Relaxed structures: amorphous Hf67Nb33 oxide

A learned potential made each cell by melting and quenching, and DFT then relaxed it at 0 K.

A cell of the glass, with its volume free (Hf21Nb10O67), relaxed in r2SCAN+rVV10:
98
Lattice="10.9525 0 0 0 10.9525 0 0 0 10.9525" pbc="T T T"
Nb 3.938 2.234 0.032
Hf 2.351 4.935 0.172
Hf 6.343 5.121 0.178
O 10.424 7.335 0.304
O 2.995 0.498 0.384
Hf 8.852 2.424 0.357
O 4.519 4.151 0.649
Nb 10.044 5.442 0.576
O 7.979 6.424 0.699
O 5.369 6.877 0.698
O 7.86 0.746 0.839
O 2.151 2.975 0.844
O 10.67 1.844 0.982
O 5.267 9.593 1.043
O 8.053 9.171 1.198
O 0.573 4.898 1.455
O 8.892 4.142 1.691
Hf 6.613 7.936 1.956
O 4.305 2.089 2.09
O 3.069 5.487 2.058
Hf 3.558 10.392 2.14
O 6.315 4.545 2.235
Nb 0.999 2.256 2.273
O 2.752 8.634 2.303
Nb 8.016 10.736 2.609
Nb 4.23 3.958 2.676
O 1.923 0.736 2.835
O 9.616 10.94 3.198
O 7.036 1.331 3.289
Nb 7.922 5.029 3.27
O 5.128 7.853 3.288
Hf 3.248 7.04 3.44
O 2.527 3.27 3.489
O 7.415 6.79 3.504
O 10.734 2.74 3.6
O 7.064 9.387 3.66
O 9.752 5.465 3.828
O 4.121 10.839 3.962
O 4.455 5.357 4.077
O 4.975 2.912 4.441
Hf 3.258 1.589 4.508
O 1.586 6.387 4.459
O 7.234 4.197 4.749
Nb 6.897 2.05 5.011
Hf 6.009 8.267 5.134
Nb 10.897 6.098 5.171
O 8.718 2.017 5.268
O 10.231 7.816 5.282
O 3.759 7.853 5.276
O 1.398 1.604 5.448
Nb 10.667 2.367 5.543
Hf 5.19 4.631 5.814
O 6.282 0.609 5.916
O 10.913 4.168 6.002
O 5.843 6.462 6.281
O 3.77 1.649 6.492
O 7.633 8.076 6.571
O 5.314 9.304 6.736
O 3.517 4.599 6.788
O 6.15 3.147 6.876
O 9.612 10.126 7.03
Hf 3.419 8.303 7.137
O 10.232 1.621 7.24
O 10.54 6.26 7.195
Hf 9.536 8.13 7.163
Hf 4.953 0.251 7.462
O 2.953 10.211 7.534
O 8.69 3.998 7.703
Hf 2.906 3.062 7.825
O 1.74 7.606 7.872
O 1.045 3.247 8.211
Hf 10.506 4.516 8.228
Hf 6.575 7.092 8.152
Nb 9.846 0.255 8.513
O 6.501 0.946 8.604
Hf 7.26 3.058 8.566
O 4.563 7.451 8.585
O 8.529 7.053 8.771
O 3.641 1.483 9.01
O 6.389 5.254 9.058
O 10.44 8.695 9.082
O 0.57 0.294 9.308
O 8.859 1.809 9.377
O 4.71 10.106 9.418
Hf 2.488 10.802 9.437
O 8.476 10.206 9.635
O 3.333 3.801 9.653
Hf 1.114 7.582 9.712
O 0.686 5.552 9.86
O 6.627 8.442 9.867
O 9.665 4.174 10.191
O 2.408 9.049 10.338
Hf 6.544 10.675 10.312
Hf 8.78 8.293 10.361
Hf 4.386 8.225 10.457
O 7.136 3.35 10.605
O 2.904 6.74 10.56
O 5.513 1.386 10.902

A cell of the glass, with its volume free (Hf21Nb10O67), relaxed in r2SCAN+rVV10:
98
Lattice="10.9263 0 0 0 10.9263 0 0 0 10.9263" pbc="T T T"
O 3.154 6.857 0.143
O 5.121 9.43 0.203
Hf 0.934 4.249 0.489
O 7.19 0.828 0.599
O 4.637 1.06 0.713
Hf 9.131 1.758 0.85
Hf 6.14 2.509 1.172
O 10.652 2.921 1.165
O 2.607 3.174 1.267
Hf 1.647 7.235 1.32
O 6.58 4.877 1.425
O 2.591 9.207 1.384
Hf 1.103 10.558 1.544
O 10.896 8.48 1.609
O 8.104 7.356 1.663
Nb 9.093 8.917 1.668
O 9.966 0.105 1.813
Hf 4.285 10.325 1.899
O 1.15 5.373 2.166
O 7.859 2.635 2.446
O 2.663 0.65 2.52
O 5.52 7.764 2.501
Nb 6.799 6.258 2.652
O 4.915 2.644 2.755
O 2.393 7.087 3.237
Nb 3.108 2.579 3.259
O 5.761 10.701 3.313
O 8.768 9.364 3.414
O 0.783 10.058 3.552
O 1.276 3.294 3.754
O 9.974 1.914 3.905
O 3.725 9.53 3.91
O 5.461 5.827 4.025
O 8.107 5.847 3.975
Hf 4.17 7.425 3.993
O 3.481 4.289 4.18
Hf 1.672 5.345 4.228
Hf 9.96 10.852 4.208
Nb 8.084 2.646 4.3
O 7.94 0.784 4.614
O 3.255 1.519 4.823
O 6.554 3.421 4.986
O 10.867 6.335 4.971
Hf 2.185 10.565 4.964
Nb 5.365 10.233 5.076
O 9.343 3.879 5.235
Hf 0.201 2.716 5.43
O 0.645 0.788 5.499
Hf 5.013 4.536 5.621
O 3.109 6.356 5.607
O 5.04 8.298 5.578
Nb 9.221 5.887 5.665
O 5.984 0.926 6.09
O 1.434 4.254 6.083
O 1.831 8.999 6.113
O 6.874 9.547 6.111
O 9.486 10.339 6.142
O 3.879 10.639 6.419
O 8.219 7.213 6.474
Nb 7.941 0.238 6.649
O 5.961 5.787 6.71
O 4.423 3.133 7.05
O 8.377 2.01 7.052
Hf 6.286 7.696 7.122
Hf 2.487 7.516 7.178
Nb 4.566 1.325 7.382
O 10.837 2.708 7.508
O 9.84 5.249 7.465
O 4.292 7.34 7.953
Hf 1.056 4.271 8.057
O 0.499 10.776 8.137
O 1.228 6.31 8.162
O 7.369 4.096 8.498
O 7.982 10.577 8.468
O 3.027 1.227 8.657
Hf 9.102 2.988 8.713
O 9.957 8.241 8.684
O 5.645 0.849 8.821
O 6.224 8.694 8.92
O 2.783 9.013 9.036
Hf 10.138 6.393 9.238
Hf 9.827 10.086 9.227
Nb 1.879 10.628 9.292
O 10.557 4.217 9.623
O 2.18 3.763 9.673
O 9.571 1.313 9.834
Hf 4.467 7.804 9.933
O 5.633 6.185 9.961
Nb 6.918 4.867 10.113
O 8.376 6.041 10.106
Hf 6.604 10.393 10.076
Hf 3.427 2.368 10.535
O 5.215 3.382 10.54
O 0.473 9.938 10.532
O 7.997 3.217 10.782
O 8.471 9.601 10.847
O 2.024 0.817 10.919
O 0.421 6.283 10.861
